Relaxed structures: Fm-3m Al(100) on P63/mmc CuScO2(11-20)

8 cells of Al(100) on 1 of CuScO2(11-20), with [011] along [1-100]; the film is strained by +1.1% and −1.1% in the plane and +0.1% along its normal. The learned potential PET-MAD placed the film on the substrate, for up to three pairs of terminations. DFT then relaxed up to 6 Å on each side of the interface, with the rest of the substrate held and the rest of the film rigid, and the same atoms of each slab alone.

The interface (Al48Cu24O48Sc24), relaxed in r2SCAN+rVV10:
144
Lattice="5.5636 0 0 0 11.3781 0 0 0 43.2" pbc="T T F"
O 1.075 1.029 6.73
O 1.072 4.646 6.74
O 4.488 6.72 6.734
O 4.487 10.335 6.74
Sc 2.779 5.684 6.85
Sc 2.78 11.372 6.85
Cu 1.067 2.837 6.87
Cu 4.499 8.527 6.873
Sc 5.561 5.685 8.164
Sc 5.562 11.375 8.162
O 3.709 1.027 8.279
Cu 3.661 2.841 8.332
O 3.707 4.657 8.284
O 1.852 6.717 8.28
Cu 1.897 8.531 8.333
O 1.853 10.347 8.284
Cu 0.94 2.843 9.849
Cu 4.628 8.533 9.849
Sc 2.781 0.001 9.92
O 0.929 1.013 9.868
O 0.928 4.675 9.871
Sc 2.781 5.688 9.92
O 4.634 6.702 9.869
O 4.635 10.365 9.869
Sc 0 0 11.464
O 3.709 1.02 11.464
Cu 3.709 2.845 11.464
O 3.709 4.669 11.464
Sc 0 5.689 11.464
O 1.855 6.709 11.464
Cu 1.855 8.534 11.464
O 1.855 10.358 11.464
Sc 2.782 0 13.07
O 0.927 1.02 13.07
Cu 0.927 2.845 13.07
O 0.927 4.669 13.07
Sc 2.782 5.689 13.07
O 4.636 6.709 13.07
Cu 4.636 8.534 13.07
O 4.636 10.358 13.07
Sc 0 0 14.676
O 3.709 1.02 14.676
Cu 3.709 2.845 14.676
O 3.709 4.669 14.676
Sc 0 5.689 14.676
O 1.855 6.709 14.676
Cu 1.855 8.534 14.676
O 1.855 10.358 14.676
Sc 2.782 0 16.282
O 0.927 1.02 16.282
Cu 0.927 2.845 16.282
O 0.927 4.669 16.282
Sc 2.782 5.689 16.282
O 4.636 6.709 16.282
Cu 4.636 8.534 16.282
O 4.636 10.358 16.282
Sc 0 0 17.888
O 3.709 1.02 17.888
Cu 3.709 2.845 17.888
O 3.709 4.669 17.888
Sc 0 5.689 17.888
O 1.855 6.709 17.888
Cu 1.855 8.534 17.888
O 1.855 10.358 17.888
O 0.927 1.026 19.478
Cu 0.928 2.843 19.463
O 0.927 4.661 19.476
Sc 2.778 5.696 19.493
O 4.633 6.708 19.484
Cu 4.634 8.532 19.475
O 4.633 10.356 19.482
Sc 2.778 11.369 19.493
Cu 1.835 8.53 21.011
Sc 5.554 0.02 21.054
O 3.694 1.021 21.091
Cu 3.694 2.841 21.134
O 3.694 4.662 21.089
Sc 5.553 5.662 21.054
O 1.833 6.706 21.083
O 1.834 10.355 21.081
O 4.6 6.721 22.628
O 4.601 10.335 22.625
O 0.906 1.011 22.689
Cu 0.886 2.839 22.675
O 0.905 4.667 22.686
Sc 2.747 5.71 22.734
Cu 4.595 8.528 22.721
Sc 2.748 11.347 22.733
Cu 3.86 2.837 23.789
O 3.795 1.037 24.242
O 3.793 4.638 24.241
Sc 0.008 5.815 24.175
O 1.806 6.726 24.22
O 1.807 10.326 24.217
Sc 0.009 11.236 24.174
Cu 4.127 8.524 25.294
Al 2.077 7.116 25.95
Al 2.079 9.935 25.946
Al 3.734 1.41 26.074
Al 3.731 4.262 26.072
Al 1.019 1.254 26.712
Al 1.016 4.413 26.711
Al 4.788 6.813 26.801
Al 4.791 10.234 26.8
Al 3.001 8.523 28.449
Al 2.772 2.834 28.461
Al 2.879 5.682 28.483
Al 2.881 11.362 28.483
Al 5.495 2.833 28.622
Al 0.278 8.522 28.639
Al 0.121 0.024 28.892
Al 0.12 5.641 28.892
Al 1.508 1.446 30.711
Al 4.225 1.418 30.677
Al 1.508 4.22 30.711
Al 4.224 4.247 30.677
Al 1.546 7.114 30.674
Al 4.272 7.133 30.686
Al 1.547 9.93 30.674
Al 4.272 9.911 30.686
Al 0.104 2.833 32.746
Al 2.886 2.833 32.746
Al 0.104 5.677 32.746
Al 2.886 5.677 32.746
Al 0.104 8.522 32.746
Al 2.886 8.522 32.746
Al 0.104 11.366 32.746
Al 2.886 11.366 32.746
Al 1.492 1.41 34.759
Al 4.274 1.41 34.759
Al 1.492 4.255 34.759
Al 4.274 4.255 34.759
Al 1.492 7.099 34.759
Al 4.274 7.099 34.759
Al 1.492 9.944 34.759
Al 4.274 9.944 34.759
Al 0.101 2.83 36.788
Al 2.883 2.83 36.788
Al 0.101 5.675 36.788
Al 2.883 5.675 36.788
Al 0.101 8.519 36.788
Al 2.883 8.519 36.788
Al 0.101 11.364 36.788
Al 2.883 11.364 36.788

The strained slab of Fm-3m Al(100) alone (Al48), relaxed in r2SCAN+rVV10:
48
Lattice="5.5636 0 0 0 11.3781 0 0 0 24" pbc="T T F"
Al 1.412 1.404 6.856
Al 4.194 1.404 6.856
Al 1.412 4.248 6.856
Al 4.194 4.248 6.856
Al 1.412 7.093 6.856
Al 4.194 7.093 6.856
Al 1.412 9.937 6.856
Al 4.194 9.937 6.856
Al 0.021 2.826 8.883
Al 2.803 2.826 8.883
Al 0.021 5.671 8.883
Al 2.803 5.671 8.883
Al 0.021 8.515 8.883
Al 2.803 8.515 8.883
Al 0.021 11.36 8.883
Al 2.803 11.36 8.883
Al 1.412 1.404 10.949
Al 4.194 1.404 10.949
Al 1.412 4.248 10.949
Al 4.194 4.248 10.949
Al 1.412 7.093 10.949
Al 4.194 7.093 10.949
Al 1.412 9.937 10.949
Al 4.194 9.937 10.949
Al 0.022 2.826 13.01
Al 2.804 2.826 13.01
Al 0.022 5.671 13.01
Al 2.804 5.671 13.01
Al 0.022 8.515 13.01
Al 2.804 8.515 13.01
Al 0.022 11.36 13.01
Al 2.804 11.36 13.01
Al 1.41 1.404 15.024
Al 4.191 1.404 15.024
Al 1.41 4.248 15.024
Al 4.191 4.248 15.024
Al 1.41 7.093 15.024
Al 4.191 7.093 15.024
Al 1.41 9.937 15.024
Al 4.191 9.937 15.024
Al 0.019 2.824 17.053
Al 2.801 2.824 17.053
Al 0.019 5.668 17.053
Al 2.801 5.668 17.053
Al 0.019 8.513 17.053
Al 2.801 8.513 17.053
Al 0.019 11.357 17.053
Al 2.801 11.357 17.053
